Relaxed surfaces of Pt5YSi (P4/mmm)

Miller indices refer to the conventional cell with roughly a = 4.0 Å, c = 7.0 Å. A slab's termination, or an adsorbate's site, needn't be the most stable one. Unless it was free, the lattice is the bulk crystal's, which may come from another functional.

A (001) slab (20 Pt, 4 Si and 4 Y atoms), relaxed in r2SCAN:
28
Lattice="5.6693 0 0 0 5.6693 0 0 0 29.6417" pbc="T T F"
Si 0 0 8.251
Pt 1.503 1.503 9.096
Pt 4.167 1.503 9.096
Pt 1.503 4.167 9.096
Pt 4.167 4.167 9.096
Pt 0 0 11.217
Y 2.835 0 11.232
Y 0 2.835 11.232
Pt 2.835 2.835 11.249
Pt 1.414 1.414 13.383
Pt 4.256 1.414 13.383
Pt 1.414 4.256 13.383
Pt 4.256 4.256 13.383
Si 0 0 14.838
Si 2.835 2.835 14.803
Pt 1.421 1.421 16.259
Pt 4.248 1.421 16.259
Pt 1.421 4.248 16.259
Pt 4.248 4.248 16.259
Pt 0 0 18.392
Y 2.835 0 18.41
Y 0 2.835 18.41
Pt 2.835 2.835 18.424
Pt 1.332 1.332 20.545
Pt 4.337 1.332 20.545
Pt 1.332 4.337 20.545
Pt 4.337 4.337 20.545
Si 2.835 2.835 21.391

A (001) slab (10 Pt, 2 Si and 2 Y atoms), relaxed in r2SCAN with the first 5 atoms held:
14
Lattice="4.0088 0 0 0 4.0088 0 0 0 27.4948" pbc="T T F"
Pt 0 0 12.674
Y 2.004 2.004 12.674
Pt 2.004 0 14.821
Pt 0 2.004 14.821
Si 0 0 16.259
Pt 2.004 0 7.7
Pt 0 2.004 7.7
Si 0 0 9.05
Pt 2.004 0 10.536
Pt 0 2.004 10.536
Pt 2.004 0 17.697
Pt 0 2.004 17.697
Pt 0 0 19.729
Y 2.004 2.004 19.939

A (112) slab (25 Pt, 5 Si and 5 Y atoms), relaxed in r2SCAN:
35
Lattice="5.6693 0 0 0 9.1412 0 0 0 24.6339" pbc="T T F"
Pt 1.357 2.967 7.709
Pt 4.312 2.967 7.709
Y 2.835 5.565 7.728
Pt 0 5.527 7.798
Si 2.835 0.977 7.986
Pt 1.393 8.123 8.107
Pt 4.277 8.123 8.107
Pt 1.409 1.232 9.922
Pt 4.26 1.232 9.922
Pt 2.835 3.84 10.035
Y 0 3.845 10.066
Si 0 8.379 10.098
Pt 1.44 6.392 10.303
Pt 4.229 6.392 10.303
Pt 1.414 8.675 12.116
Pt 4.256 8.675 12.116
Pt 0 2.109 12.317
Y 2.835 2.109 12.317
Si 2.835 6.68 12.317
Pt 1.414 4.684 12.518
Pt 4.256 4.684 12.518
Pt 1.44 6.968 14.33
Pt 4.229 6.968 14.33
Si 0 4.98 14.536
Y 0 0.373 14.568
Pt 2.835 0.379 14.599
Pt 1.409 2.986 14.712
Pt 4.26 2.986 14.712
Pt 1.393 5.236 16.527
Pt 4.277 5.236 16.527
Si 2.835 3.241 16.648
Pt 0 7.833 16.836
Pt 1.357 1.251 16.925
Pt 4.312 1.251 16.925
Y 2.835 7.794 16.906

A (113) slab (60 Pt, 12 Si and 12 Y atoms), relaxed in r2SCAN:
84
Lattice="5.6693 0 0 0 22.2476 0 0 0 26.264" pbc="T T F"
Pt 1.503 4.82 7.528
Pt 4.166 4.82 7.528
Pt 1.387 15.567 8.047
Pt 4.282 15.567 8.047
Si 0 3.224 8.286
Y 0 7.083 8.346
Pt 2.835 7.037 8.445
Y 2.835 17.985 8.522
Pt 0 17.931 8.61
Pt 1.455 9.389 9.293
Pt 4.214 9.389 9.293
Pt 1.366 20.297 9.4
Pt 4.303 20.297 9.4
Pt 1.43 1.932 9.636
Pt 4.239 1.932 9.636
Si 0 11.319 9.565
Pt 1.462 13.249 9.621
Pt 4.207 13.249 9.621
Si 2.835 22.173 9.603
Y 2.835 4.584 10.084
Pt 0 4.686 10.241
Pt 2.835 15.771 10.401
Y 0 15.736 10.461
Pt 1.408 7.096 10.999
Pt 4.261 7.096 10.999
Si 2.835 9.111 11.273
Pt 1.439 18.197 11.253
Pt 4.23 18.197 11.253
Pt 1.426 11.142 11.512
Pt 4.243 11.142 11.512
Si 0 20.165 11.463
Pt 1.415 22.157 11.599
Pt 4.255 22.157 11.599
Y 0 2.429 12.144
Pt 2.835 2.43 12.121
Pt 0 13.536 12.243
Y 2.835 13.598 12.174
Pt 1.434 4.926 12.77
Pt 4.236 4.926 12.77
Si 0 6.935 13.001
Pt 1.421 16.036 13.008
Pt 4.248 16.036 13.008
Pt 1.414 8.955 13.256
Pt 4.256 8.955 13.256
Si 2.835 18.057 13.263
Pt 1.401 20.065 13.494
Pt 4.268 20.065 13.494
Pt 2.835 11.456 14.021
Pt 0 0.314 14.143
Y 2.835 0.315 14.12
Y 0 11.394 14.09
Pt 1.42 2.834 14.665
Pt 4.249 2.834 14.665
Si 2.835 4.826 14.801
Pt 1.409 13.85 14.752
Pt 4.261 13.85 14.752
Pt 1.395 6.795 15.011
Pt 4.274 6.795 15.011
Si 0 15.881 14.991
Pt 1.427 17.895 15.265
Pt 4.243 17.895 15.265
Y 2.835 9.256 15.803
Pt 0 9.22 15.863
Pt 2.835 20.305 16.023
Y 0 20.408 16.18
Pt 1.405 0.812 16.628
Pt 4.265 0.812 16.628
Pt 1.372 11.743 16.643
Pt 4.297 11.743 16.643
Si 0 2.819 16.661
Si 2.835 13.672 16.699
Pt 1.469 4.694 16.864
Pt 4.201 4.694 16.864
Pt 1.379 15.602 16.971
Pt 4.29 15.602 16.971
Y 0 7.007 17.742
Pt 2.835 7.06 17.654
Pt 0 17.954 17.819
Y 2.835 17.908 17.918
Si 2.835 21.768 17.978
Pt 1.448 9.425 18.217
Pt 4.222 9.425 18.217
Pt 1.331 20.172 18.736
Pt 4.338 20.172 18.736

A (111) slab (40 Pt, 8 Si and 8 Y atoms), relaxed in r2SCAN:
56
Lattice="5.6693 0 0 0 15.4216 0 0 0 25.8447" pbc="T T F"
Si 0 3.049 8.059
Pt 1.488 1.336 8.481
Pt 4.182 1.336 8.481
Pt 1.428 9.155 8.665
Pt 4.242 9.155 8.665
Y 2.835 6.685 8.85
Y 0 14.242 8.798
Pt 2.835 14.252 8.924
Pt 0 6.711 8.959
Pt 1.436 4.208 9.458
Pt 4.234 4.208 9.458
Pt 1.494 11.841 9.511
Pt 4.175 11.841 9.511
Si 2.835 2.295 10.292
Si 0 10.074 10.372
Pt 1.403 0.384 11.048
Pt 4.266 0.384 11.048
Pt 1.434 8.129 11.15
Pt 4.235 8.129 11.15
Pt 0 13.304 11.516
Y 0 5.63 11.59
Pt 2.835 5.639 11.551
Y 2.835 13.304 11.585
Pt 1.425 3.102 12.119
Pt 4.244 3.102 12.119
Pt 1.418 10.811 12.203
Pt 4.251 10.811 12.203
Si 0 1.25 12.86
Si 2.835 8.961 12.984
Pt 1.416 14.822 13.642
Pt 4.253 14.822 13.642
Pt 1.409 7.109 13.726
Pt 4.26 7.109 13.726
Pt 0 4.572 14.294
Y 2.835 4.581 14.255
Y 0 12.329 14.259
Pt 2.835 12.329 14.328
Pt 1.401 2.082 14.694
Pt 4.269 2.082 14.694
Pt 1.431 9.827 14.797
Pt 4.238 9.827 14.797
Si 2.835 0.137 15.472
Si 0 7.916 15.553
Pt 1.34 13.792 16.334
Pt 4.329 13.792 16.334
Pt 1.399 6.003 16.386
Pt 4.27 6.003 16.386
Pt 2.835 3.5 16.886
Pt 0 11.381 16.921
Y 0 3.526 16.995
Y 2.835 11.391 17.047
Pt 1.407 1.056 17.18
Pt 4.262 1.056 17.18
Pt 1.347 8.875 17.363
Pt 4.322 8.875 17.363
Si 2.835 7.162 17.786
